Relaxed surfaces of Na3AlO4 (Imma)

Miller indices refer to the conventional cell with roughly a = 7.6 Å, b = 6.8 Å, c = 9.2 Å. A slab's termination, or an adsorbate's site, needn't be the most stable one. Unless it was free, the lattice is the bulk crystal's, which may come from another functional.

A (110) slab (6 Al, 18 Na and 24 O atoms), relaxed in r2SCAN:
48
Lattice="6.8142 0 0 0.8774 6.7575 0 0 0 29.773" pbc="T T F"
O 4.232 4.576 7.8
Na 2.734 2.58 8.376
O 1.699 0.535 8.497
Na 6.226 3.53 8.649
Al 2.938 5.63 8.561
Na 7.03 6.64 8.593
O 1.538 4.657 8.935
O 4.623 5.207 9.163
O 5.723 1.684 9.876
Na 0.973 1.213 10.592
O 2.939 2.284 10.649
Al 4.493 1.449 11.029
Na 1.756 4.112 11.14
Na 5.311 4.748 11.325
O 3.791 3.042 11.677
O 4.362 0.104 12.061
O 6.99 4.1 12.682
O 0.737 1.181 12.972
Na 6.932 6.235 13.416
Na 3.53 6.69 13.482
Al 6.816 2.726 13.668
Na 3.503 3.129 13.927
O 1.562 1.859 14.084
O 5.532 2.549 14.771
O 3.187 5.111 15.002
O 7.157 5.802 15.689
Na 5.217 4.531 15.846
Al 1.904 4.934 16.105
Na 5.19 0.971 16.291
Na 1.788 1.426 16.357
O 1.169 6.479 16.801
O 1.73 3.56 17.091
O 3.48 0.799 17.712
O 4.929 4.619 18.096
Na 3.409 2.913 18.448
Na 6.963 3.548 18.633
Al 4.227 6.212 18.744
O 5.78 5.377 19.124
Na 0.933 6.447 19.181
O 2.996 5.977 19.897
O 4.097 2.454 20.61
O 7.181 3.003 20.838
Na 2.493 4.131 21.124
Na 1.69 1.021 21.18
Al 5.781 2.03 21.212
O 6.143 0.368 21.276
Na 5.985 5.081 21.397
O 4.487 3.085 21.973

A (013) slab (8 Al, 24 Na and 32 O atoms), relaxed in r2SCAN with the first 22 atoms held:
64
Lattice="7.4775 0 0 -3.7388 11.4137 0 0 0 25.8429" pbc="T T F"
Al 0 7.243 11.323
Na 1.499 1.442 11.544
Na 5.978 1.442 11.544
O 0 5.549 11.48
O 3.739 8.748 11.607
Al 3.739 7.054 11.764
O 2.971 2.916 12.542
O 4.507 2.916 12.542
Na 0 10.52 12.554
O 0 8.297 12.658
Na -1.499 4.656 12.921
Na 1.499 4.656 12.921
O 0 1.014 13.185
O 2.971 6.395 13.301
O 4.507 6.395 13.301
Na 3.739 10.205 13.289
Al 3.739 2.257 14.079
O 3.739 0.563 14.236
Na -1.499 7.869 14.299
Na 1.499 7.869 14.299
O 0 3.762 14.363
Al 0 2.068 14.52
Na 4.572 2.219 7.381
O 1.811 3.843 7.903
Na 0.837 9.238 7.919
O 4.065 0.119 7.982
Na 0.782 1.607 8.439
O 2.998 3.432 8.434
O 2.771 10.164 8.594
Al 5.656 0.188 8.917
O 6.163 1.851 8.944
Al 3.251 0.422 9.515
O 2.666 2.181 9.5
Na 1.823 5.548 9.475
Na -2.841 9.412 9.624
Na -1.585 5.562 9.676
O -0.786 7.723 9.731
O 0.759 7.677 9.697
O -1.967 11.3 10.105
O 3.823 5.919 10.487
O 0.941 11.411 10.501
Na 3.816 3.691 10.591
Na 1.965 9.41 10.594
Na 1.774 11.315 15.249
Na 3.662 5.62 15.252
O 2.798 9.314 15.342
O 3.655 3.392 15.356
O -1.771 9.425 15.738
O 0.786 1.588 16.112
O 6.718 1.634 16.146
Na 1.585 3.749 16.167
Na -0.898 11.313 16.219
O 4.812 7.13 16.343
Al 4.226 8.889 16.328
Na 5.654 3.763 16.368
O 1.315 7.46 16.899
Al 1.822 9.123 16.926
O 0.968 10.561 17.249
O 4.48 5.879 17.409
Na -0.782 7.704 17.404
Na 6.64 0.073 17.924
O 5.667 5.468 17.94
O 3.412 9.192 17.86
Na 2.905 7.092 18.462

A (121) slab (8 Al, 24 Na and 32 O atoms), relaxed in r2SCAN:
64
Lattice="6.8142 0 0 -1.8341 11.5524 0 0 0 28.2116" pbc="T T F"
O 1.071 5.451 8.333
Na 3.094 6.604 8.939
Na 1.079 0.411 8.956
Na 3.065 10.895 9.075
Al -0.154 6.012 9.519
O 0.375 10.167 9.573
O 2.966 8.711 9.69
O 1.328 4.944 9.782
O 5.088 5.381 9.787
O 1.129 11.472 9.753
O 6.2 0.879 10.202
O 0.195 7.557 10.18
Na 5.18 9.001 10.292
Na 0.002 3.102 10.44
Na 3.304 3.881 10.364
Al 1.39 8.919 10.436
Al 6.001 0.37 11.832
Na 2.75 0.597 11.874
Na 1.584 6.667 12.018
O 2.105 2.941 12.066
Na 5.053 5.906 12.071
O 1.462 9.032 12.161
O 4.794 10.248 12.235
O 6.141 3.885 12.542
O -1.131 11.41 12.725
O 4.788 0.971 12.846
O 0.211 5.088 12.928
Al 0.962 3.432 13.238
Na 3.342 8.71 13.247
Na 4.119 2.995 13.269
O 3.317 6.373 13.361
Na -0.194 9.448 13.497
Na 2.613 11.378 14.715
O 0.936 2.9 14.851
Na 0.134 6.279 14.943
Na 0.911 0.564 14.964
Al 3.291 5.841 14.974
O 4.042 4.186 15.283
O -0.535 8.302 15.366
O 3.55 9.415 15.486
O 4.926 5.389 15.67
O 4.439 10.578 15.976
O 2.792 0.241 16.051
Na 6.015 3.368 16.14
O 2.148 6.332 16.145
Na 2.669 2.607 16.193
Na 1.503 8.676 16.338
Al 5.066 8.903 16.38
Al 2.863 0.354 17.775
Na 0.949 5.392 17.847
Na 4.251 6.171 17.771
Na 5.888 0.272 17.92
O 4.058 1.716 18.032
O 4.867 8.394 18.01
O 5.98 3.893 18.424
O 2.925 4.329 18.429
O 1.287 0.562 18.522
O 1.291 9.354 18.459
O 2.044 10.659 18.639
Al 4.407 3.261 18.693
Na -0.646 9.931 19.137
Na 1.159 2.67 19.273
Na 3.174 8.862 19.255
O 3.182 3.823 19.878
